Relaxed surfaces of Rb2Hf3Te7 (P63/m)

Miller indices refer to the conventional cell with roughly a = 10.8 Å, c = 18.0 Å. A slab's termination, or an adsorbate's site, needn't be the most stable one. Unless it was free, the lattice is the bulk crystal's, which may come from another functional.

A (0001) slab (12 Hf, 8 Rb and 28 Te atoms), relaxed in r2SCAN+rVV10 with the first 30 atoms held:
48
Lattice="10.8804 0 0 -5.4402 9.4227 0 0 0 33.4341" pbc="T T F"
Hf -0.785 3.937 12.293
Hf 2.423 6.774 12.293
Hf -1.638 8.134 12.293
Hf 7.078 1.288 12.374
Hf 3.017 2.649 12.374
Hf 6.226 5.486 12.374
Te 2.396 0.467 14.02
Te 9.278 1.842 14.02
Te 5.44 3.141 14.009
Te 1.465 4.493 13.976
Te -2.282 5.908 13.976
Te 4.647 7.114 14.02
Te 0.817 8.445 13.976
Rb 0 0 16.717
Rb 4.762 0.642 16.717
Rb 7.943 3.803 16.717
Rb 3.615 4.978 16.717
Te 2.396 0.467 19.414
Te 9.278 1.842 19.414
Te 5.44 3.141 19.425
Te 4.647 7.114 19.414
Te 1.465 4.493 19.458
Te -2.282 5.908 19.458
Te 0.817 8.445 19.458
Hf 7.078 1.288 21.06
Hf 3.017 2.649 21.06
Hf -0.785 3.937 21.141
Hf 6.226 5.486 21.06
Hf 2.423 6.774 21.141
Hf -1.638 8.134 21.141
Rb 1.763 4.421 8.265
Rb -2.608 5.93 8.297
Te -0.019 6.287 10.65
Te 2.963 8.935 10.622
Te 4.634 0.954 10.676
Te 0.762 2.236 10.679
Te 7.717 3.524 10.675
Te 3.993 4.923 10.687
Te -3.956 7.713 10.761
Te 0.004 6.243 22.711
Te 4.62 0.991 22.753
Te 0.855 2.451 22.845
Te 7.738 3.523 22.754
Te 3.957 4.943 22.754
Te -3.718 7.454 22.878
Te 2.987 8.951 22.855
Rb 0.109 0.044 25.083
Rb 0.436 8.424 25.209

A (0001) slab (12 Hf, 8 Rb and 28 Te atoms), relaxed in r2SCAN+rVV10 with the first 17 atoms held:
48
Lattice="10.8804 0 0 -5.4402 9.4227 0 0 0 30.7369" pbc="T T F"
Hf -0.785 3.937 12.293
Hf 2.423 6.774 12.293
Hf -1.638 8.134 12.293
Hf 7.078 1.288 12.374
Hf 3.017 2.649 12.374
Hf 6.226 5.486 12.374
Te 2.396 0.467 14.02
Te 9.278 1.842 14.02
Te 5.44 3.141 14.009
Te 1.465 4.493 13.976
Te -2.282 5.908 13.976
Te 4.647 7.114 14.02
Te 0.817 8.445 13.976
Rb 0 0 16.717
Rb 4.762 0.642 16.717
Rb 7.943 3.803 16.717
Rb 3.615 4.978 16.717
Rb 1.909 4.46 8.05
Rb -2.532 5.54 8.05
Rb 0.623 8.846 8.05
Rb 0 0 8.17
Te 0.801 2.327 10.603
Te 0 6.282 10.622
Te -3.825 7.566 10.603
Te 3.024 8.952 10.603
Te 4.612 0.987 10.68
Te 7.719 3.501 10.68
Te 3.989 4.935 10.68
Te 2.399 0.46 19.365
Te 9.282 1.848 19.365
Te 5.44 3.141 19.353
Te 1.478 4.489 19.37
Te -2.292 5.898 19.37
Te 4.639 7.115 19.365
Te 0.814 8.458 19.37
Hf 7.076 1.299 21.057
Hf 3.027 2.645 21.057
Hf -0.769 3.978 21.108
Hf 6.217 5.478 21.057
Hf 2.38 6.768 21.108
Hf -1.611 8.1 21.108
Te 4.676 0.927 22.709
Te 0.8 2.327 22.716
Te 7.74 3.587 22.709
Te 3.904 4.91 22.709
Te 0 6.282 22.73
Te -3.824 7.567 22.716
Te 3.025 8.951 22.716

A (10-11) slab (24 Hf, 16 Rb and 56 Te atoms), relaxed in r2SCAN+rVV10 with the first 48 atoms held:
96
Lattice="10.8804 0 0 5.4402 19.9056 0 0 0 32.3323" pbc="T T F"
Te 7.837 4.969 12.403
Te 10.88 10.995 12.606
Te 9.416 14.765 12.601
Hf 4.655 12.884 12.718
Te 7.043 0.905 12.84
Hf 9.242 2.616 13.132
Rb 13.817 17.506 13.291
Rb 10.202 7.427 13.526
Te 11.697 4.246 13.655
Te 3.837 10.371 13.746
Hf 8.457 12.203 13.814
Te 13.162 14.095 13.848
Te 10.88 0.299 13.989
Rb 5.44 7.123 14.091
Hf 2.423 1.972 14.33
Rb 7.265 16.95 14.326
Te 4.647 3.655 14.848
Te 6.234 13.563 14.931
Te 7.837 9.721 14.956
Hf 12.518 11.559 15.012
Te 9.416 19.594 15.196
Hf 6.226 1.435 15.503
Te 8.599 3.045 15.89
Te 10.063 12.895 16.082
Te 11.697 9.075 16.25
Te 13.162 18.924 16.443
Hf 10.095 0.629 16.829
Te 1.465 2.375 17.136
Hf 9.242 10.411 17.32
Te 4.647 8.406 17.402
Te 13.924 12.249 17.376
Te 6.234 18.315 17.484
Hf 3.017 0.092 18.002
Rb 3.615 5.019 18.007
Rb 5.44 14.846 18.241
Te 5.44 1.765 18.343
Te 8.599 7.874 18.485
Hf 13.304 9.767 18.519
Te 7.043 11.598 18.587
Te 10.063 17.723 18.677
Rb 11.559 14.542 18.807
Rb 7.943 4.463 19.041
Hf 12.518 19.353 19.201
Te 9.278 1.159 19.492
Hf 6.226 9.085 19.615
Te 12.345 7.204 19.731
Te 10.88 10.974 19.726
Te 13.924 17.001 19.929
Te 5.99 14.216 7.826
Te 2.62 3.824 8.094
Te 6.739 6.728 8.662
Te 6.758 2.735 8.86
Te 10.034 12.968 9.029
Hf 4.932 4.703 9.194
Te 8.611 16.948 9.376
Rb 8.955 9.527 9.464
Hf 4.009 14.661 9.583
Hf 8.546 4.788 9.826
Rb 10.935 19.462 9.815
Te 10.877 6.318 9.906
Te 12.582 16.051 10.003
Hf 7.871 14.496 10.055
Rb 5.931 19.017 10.161
Te 10.088 2.409 10.322
Rb 2.85 8.696 10.349
Te 13.974 12.204 10.261
Hf 1.611 3.947 10.794
Hf 11.551 13.534 11.29
Te 6.933 11.778 11.392
Te 2.938 1.538 11.597
Te 3.83 5.543 11.556
Te 5.534 15.535 11.653
Te 2.502 0.526 20.736
Te 5.346 6.434 20.679
Te 7.05 16.427 20.777
Te 3.947 10.192 20.94
Hf 10.21 8.435 21.042
Hf 9.269 18.023 21.538
Rb 8.031 13.274 21.983
Te 11.673 19.561 22.01
Te 7.787 9.766 22.071
Rb 4.949 2.952 22.171
Te 9.178 5.919 22.33
Hf 3.009 7.474 22.278
Te 10.884 15.652 22.426
Rb 10.826 2.507 22.517
Hf 13.215 17.181 22.507
Hf 6.871 7.309 22.749
Rb 12.806 12.442 22.868
Te 2.269 5.021 22.956
Hf 5.948 17.266 23.139
Te 11.727 9.002 23.303
Te 15.003 19.235 23.472
Te 15.022 15.242 23.67
Te 8.26 18.145 24.239
Te 4.89 7.753 24.506

A (12-30) slab (36 Hf, 24 Rb and 84 Te atoms), relaxed in r2SCAN+rVV10 with the first 50 atoms held:
144
Lattice="17.5341 0 0 0 28.7868 0 0 0 28.2872" pbc="T T F"
Rb 13.151 26.553 11.978
Rb 4.384 24.852 12.748
Te 10.453 4.174 12.928
Te 15.848 4.174 12.928
Rb 4.384 12.068 12.907
Te 10.41 16.427 12.869
Te 15.892 16.427 12.869
Te 10.453 28.731 12.918
Te 15.848 28.731 12.918
Te 10.443 8.225 12.956
Te 15.858 8.225 12.956
Te 10.41 12.424 12.98
Te 15.892 12.424 12.98
Te 10.453 20.556 13.024
Te 15.848 20.556 13.024
Te 10.41 24.61 13.02
Te 15.892 24.61 13.02
Rb 4.384 16.542 13.214
Hf 8.808 18.531 14.045
Hf 17.493 18.531 14.045
Rb 4.384 2.056 14.144
Rb 13.151 2.056 14.144
Hf 0.041 22.546 14.072
Hf 8.726 22.546 14.072
Hf 0.041 26.829 14.116
Hf 8.726 26.829 14.116
Hf 8.808 6.071 14.171
Hf 17.493 6.071 14.171
Hf 8.808 10.354 14.215
Hf 17.493 10.354 14.215
Hf 0.041 14.368 14.242
Hf 8.726 14.368 14.242
Rb 13.151 16.357 15.073
Te 1.643 8.289 15.268
Te 7.125 8.289 15.268
Te 1.686 12.343 15.263
Te 7.081 12.343 15.263
Te 1.643 20.475 15.307
Te 7.125 20.475 15.307
Te 1.676 24.674 15.331
Te 7.091 24.674 15.331
Te 1.686 4.168 15.369
Te 7.081 4.168 15.369
Te 1.643 16.472 15.418
Te 7.125 16.472 15.418
Rb 13.151 20.831 15.38
Te 1.686 28.726 15.359
Te 7.081 28.726 15.359
Rb 13.151 8.048 15.54
Rb 4.384 6.346 16.309
Rb 13.151 24.582 7.877
Rb 13.151 0.231 8.159
Rb 13.151 15.864 8.717
Te 9.611 6.154 8.96
Te 16.691 6.154 8.96
Te 9.785 14.195 9.041
Te 16.516 14.195 9.041
Te 10.324 18.167 9.125
Te 15.978 18.167 9.125
Te 10.169 26.863 9.115
Te 16.132 26.863 9.115
Te 9.956 10.22 9.221
Te 16.345 10.22 9.221
Te 10.408 22.823 9.274
Te 15.893 22.823 9.274
Te 10.503 2.213 9.414
Te 15.798 2.213 9.414
Rb 13.151 4.982 10.219
Rb 13.151 20.409 10.241
Hf 8.904 16.475 10.566
Hf 17.397 16.475 10.566
Rb 4.384 20.549 10.599
Hf 9.049 24.646 10.622
Hf 17.252 24.646 10.622
Hf 8.982 0.156 10.66
Hf 17.319 0.156 10.66
Hf 8.823 4.081 10.731
Hf 17.478 4.081 10.731
Hf 8.817 8.152 10.746
Hf 17.484 8.152 10.746
Hf 8.769 12.291 10.752
Hf 17.532 12.291 10.752
Te 1.857 2.065 11.022
Te 6.91 2.065 11.022
Rb 13.151 10.496 11.049
Te 1.567 26.831 11.651
Te 7.2 26.831 11.651
Te 1.73 10.154 11.754
Te 7.037 10.154 11.754
Te 1.734 14.372 11.754
Te 7.033 14.372 11.754
Te 1.651 18.387 11.791
Te 7.116 18.387 11.791
Te 1.63 22.772 11.773
Te 7.137 22.772 11.773
Te 1.729 6.134 11.9
Te 7.039 6.134 11.9
Te 10.496 26.765 16.387
Te 15.806 26.765 16.387
Te 10.397 10.127 16.514
Te 15.904 10.127 16.514
Te 10.418 14.513 16.496
Te 15.883 14.513 16.496
Te 10.501 18.527 16.533
Te 15.8 18.527 16.533
Te 10.497 22.745 16.534
Te 15.804 22.745 16.534
Te 10.334 6.068 16.636
Te 15.967 6.068 16.636
Rb 4.384 22.403 17.238
Te 10.625 2.048 17.265
Te 15.677 2.048 17.265
Hf 0.002 20.609 17.535
Hf 8.765 20.609 17.535
Hf 0.05 24.747 17.541
Hf 8.717 24.747 17.541
Hf 0.056 0.032 17.556
Hf 8.711 0.032 17.556
Hf 0.215 3.956 17.627
Hf 8.552 3.956 17.627
Hf 0.282 8.253 17.665
Hf 8.485 8.253 17.665
Rb 13.151 12.35 17.688
Hf 0.137 16.424 17.721
Hf 8.63 16.424 17.721
Rb 4.384 12.49 18.046
Rb 4.384 27.917 18.068
Te 1.736 1.9 18.873
Te 7.031 1.9 18.873
Te 1.641 10.076 19.013
Te 7.126 10.076 19.013
Te 1.189 22.679 19.066
Te 7.578 22.679 19.066
Te 1.402 6.036 19.172
Te 7.365 6.036 19.172
Te 1.557 14.732 19.162
Te 7.21 14.732 19.162
Te 1.018 18.704 19.247
Te 7.749 18.704 19.247
Te 0.844 26.745 19.328
Te 7.924 26.745 19.328
Rb 4.384 17.035 19.571
Rb 4.384 3.881 20.128
Rb 4.384 8.317 20.41

A (0001) slab (24 Hf, 16 Rb and 56 Te atoms), relaxed in r2SCAN+rVV10:
96
Lattice="10.8804 0 0 0 18.8454 0 0 0 33.4341" pbc="T T F"
Rb 9.253 8.053 8.169
Rb 0.775 2.07 8.281
Rb 2.653 12.953 8.347
Rb 9.089 14.487 8.332
Te 2.505 0.415 10.642
Te 9.185 1.884 10.6
Te 5.419 3.138 10.615
Te 1.505 4.508 10.639
Te 4.62 7.077 10.552
Te 7.818 9.941 10.625
Te 8.565 5.832 10.664
Te 0.804 8.51 10.651
Te 0.024 12.572 10.668
Te 6.873 13.938 10.747
Te 3.179 15.316 10.73
Te 10.141 16.689 10.69
Te 6.243 17.915 10.658
Te 3.974 11.124 10.796
Hf 6.139 5.452 12.219
Hf 7.028 1.36 12.273
Hf 3.07 2.639 12.255
Hf 2.453 6.778 12.287
Hf 1.656 10.692 12.331
Hf 8.462 12.079 12.314
Hf 0.759 14.959 12.309
Hf 10.118 3.908 12.354
Hf 9.187 8.1 12.354
Hf 4.627 13.324 12.438
Hf 7.846 16.307 12.376
Hf 3.864 17.562 12.408
Te 0.001 6.281 13.936
Te 4.618 0.995 14.007
Te 0.811 2.298 13.985
Te 7.722 3.55 13.954
Te 3.943 4.947 13.956
Te 7.007 7.575 13.976
Te 3.026 8.917 14.026
Te 10.063 10.377 13.953
Te 2.254 12.951 14.001
Te 9.397 14.382 13.956
Te 5.468 15.702 14.031
Te 1.636 17.013 14.037
Te 8.46 18.438 14.036
Te 6.271 11.738 14.065
Rb 1.829 4.457 16.686
Rb 8.39 5.641 16.683
Rb 0.658 8.767 16.704
Rb 5.438 9.417 16.723
Rb 7.269 13.88 16.749
Rb 6.098 18.189 16.73
Rb 10.878 18.84 16.711
Rb 2.95 15.064 16.752
Te 0.831 2.315 19.369
Te 7.694 3.528 19.433
Te 0.028 6.28 19.403
Te 7.076 7.59 19.397
Te 3.02 9.015 19.399
Te 10.058 10.418 19.427
Te 6.252 11.72 19.449
Te 8.466 18.34 19.409
Te 4.623 0.955 19.482
Te 3.957 4.96 19.479
Te 2.282 12.973 19.48
Te 9.383 14.369 19.478
Te 5.442 15.704 19.498
Te 1.567 16.998 19.458
Hf 10.067 3.901 20.996
Hf 9.304 8.14 21.026
Hf 7.096 1.269 21.103
Hf 3.022 2.656 21.12
Hf 6.2 5.537 21.125
Hf 2.406 6.884 21.058
Hf 4.677 13.331 21.08
Hf 7.893 16.201 21.147
Hf 3.747 17.522 21.08
Hf 1.588 10.783 21.162
Hf 8.51 12.062 21.179
Hf 0.699 14.875 21.215
Te 9.414 1.701 22.638
Te 1.432 4.516 22.687
Te 8.619 5.893 22.704
Te 4.701 7.267 22.744
Te 2.378 0.518 22.809
Te 5.464 3.149 22.767
Te 0.803 8.493 22.776
Te 7.945 9.837 22.792
Te 3.745 11.307 22.834
Te 10.86 12.561 22.819
Te 6.945 13.931 22.795
Te 3.125 15.255 22.77
Te 6.244 17.933 22.783
Te 10.06 16.5 22.883
Rb 8.093 3.53 25.087
Rb 3.649 5.064 25.103
Rb 6.215 11.493 25.153
Rb 3.813 17.476 25.265
